Relaxed point defects in Tm2Be2O5 (P-1)

Each is one defect in a periodic cell, named by the atoms that it adds and removes. Nearby atoms may have rearranged, and its site needn't be the most stable one. Unless it was free, the lattice is the bulk crystal's, which may come from another functional.

One interstitial H atom (Be20HO50Tm20, charge +1), loosely relaxed in r2SCAN:
91
Lattice="-7.2924 6.4462 -0.0196 -2.9662 -3.0694 -9.6842 -9.9401 -6.3937 0.023" pbc="T T T"
O -15.68 -5.148 -9.15
O -12.64 1.289 -9.158
O -9.179 1.261 -9.17
O -8.785 -5.156 -9.107
O -12.339 -5.137 -9.049
Tm -12.255 -7.424 -8.774
Tm -16.082 -0.976 -8.777
Tm -12.628 -0.966 -8.794
Tm -9.182 -1.012 -8.815
Tm -5.758 -1.043 -8.797
Be -15.447 -4.268 -7.914
Be -9.091 2.09 -7.86
Be -8.67 -4.313 -7.818
Be -5.282 -4.336 -7.827
Be -12.662 -4.346 -7.687
O -16.029 -2.862 -7.676
O -9.255 -2.884 -7.688
O -5.796 -2.887 -7.706
O -12.588 -2.776 -7.66
O -9.581 3.553 -7.73
O -10.853 -0.614 -7.452
O -13.968 -7.156 -7.415
O -10.502 -7.084 -7.397
O -7.464 -0.713 -7.436
O -14.343 -0.629 -7.431
O -14.259 -4.625 -6.911
O -7.833 -4.692 -6.583
O -11.698 1.74 -6.626
O -8.224 1.7 -6.638
O -11.613 -4.849 -6.384
Be -14.086 -6.064 -6.327
Be -7.716 0.323 -6.296
Be -14.57 0.393 -6.273
Be -11.125 0.394 -6.291
Be -10.781 -6.174 -6.207
Tm -10.882 -2.403 -6.164
Tm -17.792 -2.571 -6.115
Tm -7.446 -2.55 -6.098
Tm -4.022 -2.587 -6.128
Tm -14.334 -2.436 -6.116
H -12.029 -4.524 -5.542
O -10.996 -0.385 -4.952
O -10.57 -6.841 -4.871
O -14.403 -0.367 -4.925
O -7.544 -0.38 -4.932
O -4.084 -0.29 -4.95
O -12.611 -2.792 -4.829
O -16.072 -2.692 -4.793
O -9.224 -2.65 -4.759
O -9.619 3.773 -4.787
O -5.747 -2.633 -4.74
Tm -9.28 -0.47 -3.556
Tm -5.846 -0.476 -3.566
Tm -2.409 -0.519 -3.549
Tm -16.167 -0.433 -3.544
Tm -12.722 -0.394 -3.535
Be -12.495 -3.376 -3.41
Be -9.051 -3.363 -3.395
Be -5.615 -3.356 -3.374
Be -9.474 3.046 -3.426
Be -6 3.035 -3.43
O -11.963 -4.749 -3.074
O -12.346 1.724 -3.059
O -8.949 1.676 -3.074
O -5.496 1.664 -3.066
O -8.534 -4.739 -3.038
O -12.741 -2.305 -2.312
O -9.699 4.082 -2.279
O -6.231 4.095 -2.304
O -9.267 -2.324 -2.246
O -5.879 -2.328 -2.23
O -10.585 -6.588 -1.973
O -7.546 -0.154 -1.986
O -4.091 -0.178 -1.995
O -14.418 -0.112 -1.965
O -10.985 -0.149 -1.988
Be -11.074 -5.128 -1.864
Be -11.451 1.324 -1.859
Be -8.039 1.307 -1.879
Be -4.588 1.284 -1.881
Be -7.638 -5.098 -1.829
Tm -14.434 -2 -0.923
Tm -10.993 -2.04 -0.939
Tm -4.109 -2.035 -0.907
Tm -7.943 4.398 -0.93
Tm -7.574 -1.974 -0.838
O -10.995 -4.3 -0.554
O -7.939 2.138 -0.572
O -4.487 2.12 -0.577
O -7.55 -4.262 -0.521
O -11.386 2.14 -0.543

One interstitial H atom (Be20HO50Tm20, charge -1), loosely relaxed in r2SCAN:
91
Lattice="-7.2924 6.4462 -0.0196 -2.9662 -3.0694 -9.6842 -9.9401 -6.3937 0.023" pbc="T T T"
O -15.826 -5.002 -9.189
O -9.197 1.278 -9.231
O -12.268 -5.164 -9.083
O -8.879 -5.195 -9.071
O -12.642 1.314 -9.137
Tm -12.25 -7.452 -8.797
Tm -16.065 -0.999 -8.774
Tm -12.612 -0.968 -8.78
Tm -9.165 -1.004 -8.787
Tm -5.739 -0.797 -8.548
Be -9.015 2.123 -7.957
Be -5.241 -4.279 -7.821
Be -16.166 -4.431 -7.69
Be -12.185 -4.393 -7.678
O -12.567 -2.831 -7.67
O -9.213 -2.825 -7.716
O -5.735 -2.821 -7.678
O -9.591 3.523 -7.737
Be -9.12 -4.403 -7.637
O -15.949 -2.856 -7.599
O -13.797 -7.155 -7.374
O -10.488 -7.172 -7.41
O -7.565 -0.763 -7.393
O -14.311 -0.65 -7.423
O -10.892 -0.623 -7.438
O -10.771 -4.644 -6.851
O -7.893 1.804 -6.95
O -5.684 0.862 -6.675
O -11.689 1.755 -6.613
H -13.27 -4.821 -6.516
O -7.97 -4.747 -6.546
Be -10.621 -6.069 -6.309
Be -14.18 -6.033 -6.285
Be -14.611 0.38 -6.28
Be -11.136 0.396 -6.289
Be -7.24 0.422 -6.325
Tm -7.48 -2.607 -6.17
Tm -10.849 -2.463 -6.15
Tm -17.773 -2.514 -6.123
Tm -14.285 -2.492 -6.146
Tm -3.996 -2.544 -6.09
O -10.571 -6.733 -4.915
O -14.41 -0.394 -4.941
O -4.06 -0.412 -4.901
O -10.967 -0.318 -4.93
O -7.516 -0.256 -4.894
O -16.046 -2.683 -4.808
O -5.781 -2.652 -4.753
O -12.584 -2.65 -4.785
O -9.553 3.735 -4.789
O -9.19 -2.596 -4.741
Tm -9.243 -0.456 -3.591
Tm -2.395 -0.46 -3.565
Tm -16.172 -0.385 -3.568
Tm -12.703 -0.429 -3.566
Tm -5.825 -0.448 -3.585
Be -12.466 -3.341 -3.414
Be -9.046 -3.331 -3.387
Be -5.633 -3.344 -3.383
Be -6.004 3.048 -3.447
Be -9.459 3.075 -3.398
O -8.477 -4.699 -3.071
O -12.008 -4.722 -3.018
O -12.409 1.721 -3.043
O -8.954 1.701 -3.041
O -5.431 1.71 -3.043
O -6.309 4.115 -2.35
O -12.704 -2.284 -2.296
O -9.727 4.13 -2.278
O -9.317 -2.314 -2.233
O -5.854 -2.304 -2.238
O -4.078 -0.157 -1.964
O -14.441 -0.141 -2.027
O -10.991 -0.113 -1.974
O -7.55 -0.141 -1.951
O -10.574 -6.517 -1.924
Be -7.588 -5.107 -1.873
Be -11.479 1.349 -1.861
Be -11.151 -5.078 -1.778
Be -8.059 1.312 -1.848
Be -4.539 1.308 -1.837
Tm -14.45 -2.049 -0.995
Tm -7.573 -2.015 -0.87
Tm -7.971 4.426 -0.938
Tm -11.024 -1.957 -0.848
Tm -4.147 -1.98 -0.838
O -7.96 2.163 -0.561
O -7.505 -4.311 -0.546
O -11.056 -4.222 -0.49
O -4.449 2.138 -0.53
O -11.38 2.178 -0.549

One interstitial H atom (Be20HO50Tm20, atomic moments summing to 0.5 μB), loosely relaxed in r2SCAN:
91
Lattice="-7.2924 6.4462 -0.0196 -2.9662 -3.0694 -9.6842 -9.9401 -6.3937 0.023" pbc="T T T"
O -9.199 1.26 -9.158
O -15.742 -5.217 -9.094
O -8.785 -5.184 -9.102
O -12.646 1.264 -9.144
O -12.28 -5.143 -9.008
Tm -12.252 -7.415 -8.789
Tm -16.058 -1.081 -8.82
Tm -12.651 -1.044 -8.834
Tm -9.199 -1.021 -8.809
Tm -5.76 -1.044 -8.822
Be -15.369 -4.207 -7.989
Be -8.691 -4.338 -7.814
Be -12.577 2.1 -7.844
Be -9.124 2.085 -7.847
Be -12.645 -4.323 -7.675
O -9.256 -2.897 -7.682
O -5.805 -2.899 -7.7
O -9.586 3.56 -7.729
O -16.081 -2.891 -7.577
O -12.526 -2.761 -7.561
O -14.352 -0.663 -7.459
O -10.867 -0.617 -7.475
O -13.975 -7.158 -7.419
O -10.48 -7.116 -7.409
O -7.484 -0.733 -7.438
O -14.197 -4.609 -6.925
O -7.835 -4.709 -6.588
O -11.679 1.748 -6.636
O -8.294 1.676 -6.611
O -11.526 -4.843 -6.357
Be -14.084 -6.055 -6.344
Be -7.729 0.312 -6.306
Be -14.589 0.366 -6.304
Be -11.113 0.397 -6.32
Be -10.734 -6.201 -6.226
Tm -17.788 -2.593 -6.102
Tm -7.453 -2.558 -6.099
Tm -4.022 -2.587 -6.136
Tm -14.337 -2.44 -6.094
Tm -10.872 -2.387 -6.132
H -11.957 -4.66 -5.506
O -10.979 -0.369 -4.978
O -4.077 -0.26 -4.958
O -10.57 -6.856 -4.876
O -14.426 -0.373 -4.947
O -7.522 -0.384 -4.945
O -16.074 -2.693 -4.767
O -12.616 -2.68 -4.757
O -9.644 3.79 -4.78
O -9.204 -2.636 -4.728
O -5.745 -2.623 -4.748
Tm -9.275 -0.468 -3.569
Tm -5.843 -0.481 -3.579
Tm -12.719 -0.433 -3.57
Tm -2.406 -0.517 -3.546
Tm -16.173 -0.44 -3.545
Be -5.632 -3.35 -3.382
Be -12.472 -3.333 -3.368
Be -9.065 -3.344 -3.357
Be -6.019 3.037 -3.409
Be -9.462 3.06 -3.427
O -11.954 -4.727 -3.093
O -12.426 1.708 -3.081
O -8.896 1.7 -3.109
O -5.526 1.66 -3.056
O -8.56 -4.734 -3.033
O -9.694 4.094 -2.281
O -6.245 4.097 -2.285
O -12.728 -2.287 -2.25
O -9.281 -2.3 -2.212
O -5.874 -2.317 -2.24
O -10.975 -0.118 -2.104
O -10.598 -6.573 -1.969
O -7.541 -0.156 -1.993
O -4.087 -0.169 -2.018
O -14.44 -0.127 -2
Be -11.068 -5.096 -1.868
Be -7.635 -5.104 -1.85
Be -11.498 1.329 -1.895
Be -8.015 1.314 -1.901
Be -4.604 1.283 -1.886
Tm -14.441 -1.99 -0.899
Tm -4.111 -2.028 -0.889
Tm -11.005 -1.9 -0.858
Tm -7.959 4.403 -0.919
Tm -7.568 -1.984 -0.833
O -10.994 -4.27 -0.556
O -7.94 2.135 -0.587
O -4.508 2.115 -0.585
O -11.381 2.208 -0.627
O -7.547 -4.277 -0.537
